Relaxed structures: InAs/In0.25Al0.75As0.125Sb0.875 on In0.75Al0.25As(001)

Each layer is strained to the substrate's lattice, and an alloy is one quasirandom cell.

Bulk In0.25Al0.75As0.125Sb0.875, strained in its (001) plane (12 Al, 2 As, 4 In and 14 Sb atoms), relaxed in r2SCAN+rVV10:
32
Lattice="8.4584 0 0 0 8.4584 0 0 0 12.7925" pbc="T T T"
In 0.007 0.028 0.798
Al 4.228 0.046 0.835
Al 4.237 4.194 0.843
In 8.45 4.207 0.822
Sb 2.179 0.037 2.508
Sb 6.286 0.044 2.525
Sb 2.19 4.205 2.487
Sb 6.268 4.197 2.5
Al 2.151 6.339 4.018
Al 6.308 6.322 4.039
Al 2.045 2.135 4.121
Al 6.43 2.152 4.139
As 0.013 2.23 5.547
Sb 4.234 2.133 5.631
Sb 0.013 6.235 5.552
Sb 4.215 6.312 5.662
In 8.437 0.091 7.091
Al 4.249 0.009 7.165
Al 0.082 4.119 7.17
Al 4.138 4.2 7.263
Sb 2.19 0.091 8.747
As 2.102 4.118 8.653
Sb 6.348 4.208 8.737
Sb 6.265 0.003 8.832
Al 2.162 2.236 10.261
In 2.153 6.227 10.261
Al 6.295 2.135 10.373
Al 6.295 6.311 10.355
Sb 0.031 2.135 11.797
Sb 8.394 6.331 11.886
Sb 4.198 2.142 11.982
Sb 4.285 6.329 12.083

A superlattice of the two layers (18 Al, 27 As, 30 In and 21 Sb atoms), relaxed in r2SCAN:
96
Lattice="8.4584 0 0 0 8.4584 0 0 0 37.7952" pbc="T T T"
In 0.002 0.07 0.694
In 8.457 4.157 0.683
In 4.227 0.007 0.836
In 4.232 4.223 0.819
As 2.075 0.017 2.316
As 6.383 0.019 2.313
As 2.078 4.215 2.303
As 6.382 4.213 2.306
In 2.085 6.342 3.849
In 6.376 6.344 3.848
In 2.106 2.119 3.882
In 6.354 2.117 3.883
As 0.001 2.116 5.439
As 4.23 2.116 5.421
As 0.001 6.344 5.433
As 4.231 6.343 5.378
In 0.001 0 6.981
In 0.001 4.231 6.982
In 4.231 4.241 6.962
In 4.23 8.447 6.962
As 2.118 4.233 8.523
As 6.343 4.233 8.523
As 2.118 8.456 8.524
As 6.343 8.456 8.525
In 2.109 2.116 10.074
In 6.352 2.116 10.075
In 2.108 6.343 10.078
In 6.353 6.343 10.079
As 0.002 2.119 11.648
As 4.23 2.118 11.61
As 0.002 6.341 11.647
As 4.23 6.342 11.611
In 4.231 0.001 13.148
In 0.003 4.233 13.216
In 4.229 4.23 13.157
In 0.002 8.457 13.204
As 2.147 4.235 14.745
As 6.314 4.236 14.738
As 2.146 8.456 14.726
As 6.316 8.455 14.726
In 2.16 2.107 16.28
In 6.301 2.111 16.273
In 2.178 6.355 16.296
In 6.286 6.351 16.292
As 8.457 2.108 17.746
As 0.001 6.355 17.739
As 4.235 2.103 17.927
As 4.234 6.362 17.978
Al 4.241 0.03 19.326
In 0.007 4.237 19.262
Al 4.229 4.207 19.261
In 8.447 8.455 19.291
Sb 2.203 4.206 20.937
Sb 6.263 4.213 20.926
Sb 2.181 0.034 20.979
Sb 6.279 0.023 21.02
Al 2.156 6.333 22.475
Al 6.303 6.303 22.512
Al 2.045 2.139 22.574
Al 6.429 2.167 22.576
As 0.008 2.233 23.994
Sb 0.017 6.229 24.008
Sb 4.238 2.139 24.079
Sb 4.211 6.308 24.127
In 8.432 0.091 25.541
Al 4.25 0.014 25.614
Al 0.08 4.116 25.621
Al 4.137 4.196 25.717
As 2.1 4.117 27.098
Sb 2.19 0.092 27.197
Sb 6.347 4.208 27.186
Sb 6.261 0.005 27.287
Al 2.161 2.242 28.704
In 2.152 6.221 28.708
Al 6.294 2.139 28.823
Al 6.29 6.307 28.806
Sb 0.033 2.145 30.237
Sb 8.392 6.318 30.332
Sb 4.193 2.161 30.428
Sb 4.28 6.312 30.537
In 0.022 0.029 32.013
Al 4.215 0.05 32.043
Al 4.238 4.189 32.119
In 8.442 4.202 32.074
Sb 2.186 0.038 33.731
Sb 6.281 0.055 33.701
Sb 2.174 4.198 33.756
Sb 6.277 4.182 33.781
Al 6.311 6.368 35.24
Al 2.147 6.353 35.258
Al 2.025 2.112 35.376
Al 6.435 2.097 35.389
As 0.004 2.106 36.802
Sb 4.227 2.106 36.848
Sb 8.454 6.35 36.766
Sb 4.234 6.352 36.851
